Relaxed structures: Pnma CaSnO3(100) on Pnma YScO3(001)

1 cell of CaSnO3(100) on 1 of YScO3(001), with [001] along [100]; the film is strained by +3.7% and +0.0% in the plane and −1.4% along its normal. The learned potential PET-MAD placed the film on the substrate, for up to three pairs of terminations. DFT then relaxed up to 6 Å on each side of the interface, with the rest of the substrate held and the rest of the film rigid, and the same atoms of each slab alone.

The interface (14 Ca, 84 O, 14 Sc, 14 Sn and 14 Y atoms), relaxed in r2SCAN+rVV10:
140
Lattice="5.7148 0 0 0 7.8883 0 0 0 51.2" pbc="T T F"
O 2.092 0.181 6.896
O 2.09 3.762 6.893
O 0.326 5.915 7.162
Y 3.076 1.974 7.633
Sc 0.224 3.983 7.677
Y 2.609 5.918 7.665
Sc 0.224 7.848 7.683
O 5.346 1.972 7.929
O 4.062 4.486 8.749
O 4.067 7.343 8.752
O 1.082 4.363 9.44
O 1.086 7.458 9.44
O 2.532 1.971 9.708
Y 5.357 5.912 10.218
Sc 2.9 3.961 10.385
Sc 2.902 7.87 10.385
Y 0.382 1.973 10.495
O 3.196 5.916 11.086
O 4.611 0.572 11.424
O 4.612 3.376 11.424
O 1.756 0.532 12.057
O 1.756 3.413 12.057
O 0.326 5.916 12.38
Y 3.221 1.972 12.98
Sc 0 0 13.082
Sc 0 3.944 13.082
Y 2.494 5.916 13.185
O 5.389 1.972 13.784
O 3.959 4.476 14.108
O 3.959 7.357 14.108
O 1.102 4.476 14.765
O 1.102 7.357 14.765
O 2.531 1.972 15.089
Y 5.351 5.916 15.688
Sc 2.857 0 15.791
Sc 2.857 3.944 15.791
Y 0.364 1.972 15.893
O 3.183 5.916 16.493
O 4.613 0.532 16.816
O 4.613 3.413 16.816
O 1.756 0.532 17.474
O 1.756 3.413 17.474
O 0.326 5.916 17.797
Y 3.221 1.972 18.397
Sc 0 0 18.499
Sc 0 3.944 18.499
Y 2.494 5.916 18.602
O 5.389 1.972 19.201
O 3.959 4.476 19.525
O 3.959 7.357 19.525
O 1.098 4.481 20.174
O 1.098 7.352 20.175
O 2.531 1.972 20.502
Y 5.345 5.916 21.109
Sc 2.849 0 21.192
Sc 2.849 3.943 21.191
Y 0.358 1.971 21.318
O 3.166 5.916 21.892
O 4.597 0.525 22.231
O 4.598 3.418 22.23
O 1.735 0.539 22.857
O 1.736 3.405 22.857
O 0.293 5.916 23.244
Y 3.241 1.971 23.767
Sc 0.005 0.024 23.922
Sc 0.005 3.919 23.922
Y 2.472 5.915 23.99
O 5.391 1.972 24.542
O 3.893 4.379 24.904
O 3.892 7.452 24.904
O 1.191 4.44 25.535
O 1.191 7.391 25.535
O 2.66 1.971 26.034
Ca 5.394 5.915 26.539
Sn 2.844 3.957 26.633
Sn 2.843 7.874 26.633
Ca 0.261 1.971 26.717
O 3.044 5.915 27.215
O 4.685 0.145 27.567
O 4.685 3.797 27.568
O 1.711 0.408 28.313
O 1.713 3.535 28.314
Sn 5.652 0.065 29.37
Sn 5.653 3.876 29.371
O 0.357 5.915 29.368
Ca 2.666 5.913 29.401
O 5.099 1.971 29.559
Ca 2.779 1.971 29.671
O 3.98 4.388 30.519
O 3.979 7.442 30.517
O 1.125 0.416 31.048
O 1.126 3.525 31.049
Ca 5.638 5.915 31.919
O 3.418 1.97 31.971
Sn 2.836 3.943 32.178
Sn 2.835 7.887 32.177
Ca 0.033 1.971 32.436
O 2.253 5.915 32.383
O 4.546 4.359 33.307
O 4.546 7.47 33.307
O 1.689 0.414 33.852
O 1.688 3.527 33.851
Ca 2.89 5.915 34.721
O 5.11 1.971 34.774
Sn 5.693 3.942 34.982
Sn 5.692 7.887 34.98
Ca 2.78 1.971 35.239
O 0.56 5.915 35.188
O 3.983 4.36 36.11
O 3.982 7.469 36.111
O 1.125 0.416 36.654
O 1.126 3.525 36.654
Ca 5.638 5.915 37.525
O 3.418 1.97 37.577
Sn 2.836 3.943 37.784
Sn 2.835 7.887 37.783
Ca 0.033 1.971 38.042
O 2.253 5.915 37.989
O 4.546 4.359 38.913
O 4.546 7.47 38.913
O 1.655 0.408 39.458
O 1.655 3.534 39.458
Ca 2.838 5.915 40.255
O 5.134 1.97 40.454
Sn 5.678 3.964 40.621
Sn 5.678 7.864 40.62
Ca 2.787 1.97 40.793
O 0.541 5.915 40.845
O 3.852 4.311 41.536
O 3.853 7.517 41.536
O 1.024 0.361 42.396
O 1.023 3.581 42.396
O 3.111 1.97 43.15
Sn 2.853 4.033 43.268
Sn 2.854 7.795 43.268
Ca 5.577 5.916 43.381
Ca 5.374 1.972 43.634
O 2.118 5.915 43.642
O 4.512 4.082 44.309
O 4.513 7.749 44.311

The strained slab of Pnma CaSnO3(100) alone (14 Ca, 42 O and 14 Sn atoms), relaxed in r2SCAN+rVV10:
70
Lattice="5.7148 0 0 0 7.8883 0 0 0 32" pbc="T T F"
O 1.139 0.135 6.678
O 1.14 3.806 6.676
Ca 0.273 5.914 7.337
O 3.508 1.97 7.362
Ca 0.064 1.972 7.588
Sn 2.791 0.085 7.718
Sn 2.792 3.855 7.717
O 2.548 5.914 7.822
O 4.623 4.301 8.59
O 4.623 7.526 8.591
O 1.806 0.359 9.453
O 1.804 3.579 9.452
O 5.117 1.97 10.139
Ca 2.873 5.914 10.187
Sn 5.691 0.021 10.361
Sn 5.691 3.919 10.361
O 0.515 5.914 10.527
Ca 2.813 1.971 10.731
O 4.003 4.35 11.527
O 4.003 7.477 11.527
O 1.109 0.415 12.068
O 1.111 3.524 12.069
Ca 5.622 5.914 12.94
O 3.403 1.97 12.992
Sn 2.821 3.942 13.199
Sn 2.82 7.886 13.197
O 2.238 5.914 13.404
Ca 0.018 1.97 13.457
O 4.531 4.358 14.328
O 4.531 7.47 14.328
O 1.674 0.413 14.872
O 1.673 3.526 14.872
Ca 2.875 5.914 15.742
O 5.095 1.97 15.794
Sn 5.678 3.942 16.003
Sn 5.677 7.886 16
O 0.545 5.914 16.208
Ca 2.765 1.97 16.26
O 3.968 4.36 17.131
O 3.967 7.468 17.132
O 1.109 0.415 17.674
O 1.111 3.524 17.675
Ca 5.622 5.914 18.545
O 3.403 1.97 18.597
Sn 2.821 3.942 18.805
Sn 2.82 7.886 18.803
O 2.238 5.914 19.01
Ca 0.018 1.97 19.063
O 4.531 4.358 19.934
O 4.531 7.47 19.934
O 1.64 0.408 20.479
O 1.64 3.533 20.479
Ca 2.823 5.915 21.275
O 5.119 1.97 21.475
Sn 5.662 3.963 21.642
Sn 5.662 7.864 21.641
Ca 2.772 1.969 21.814
O 0.526 5.914 21.866
O 3.837 4.31 22.556
O 3.838 7.516 22.557
O 1.009 0.36 23.417
O 1.008 3.58 23.417
O 3.095 1.969 24.17
Sn 2.838 4.033 24.288
Sn 2.839 7.794 24.289
Ca 5.562 5.916 24.402
Ca 5.359 1.971 24.655
O 2.103 5.914 24.663
O 4.497 4.081 25.33
O 4.498 7.748 25.331
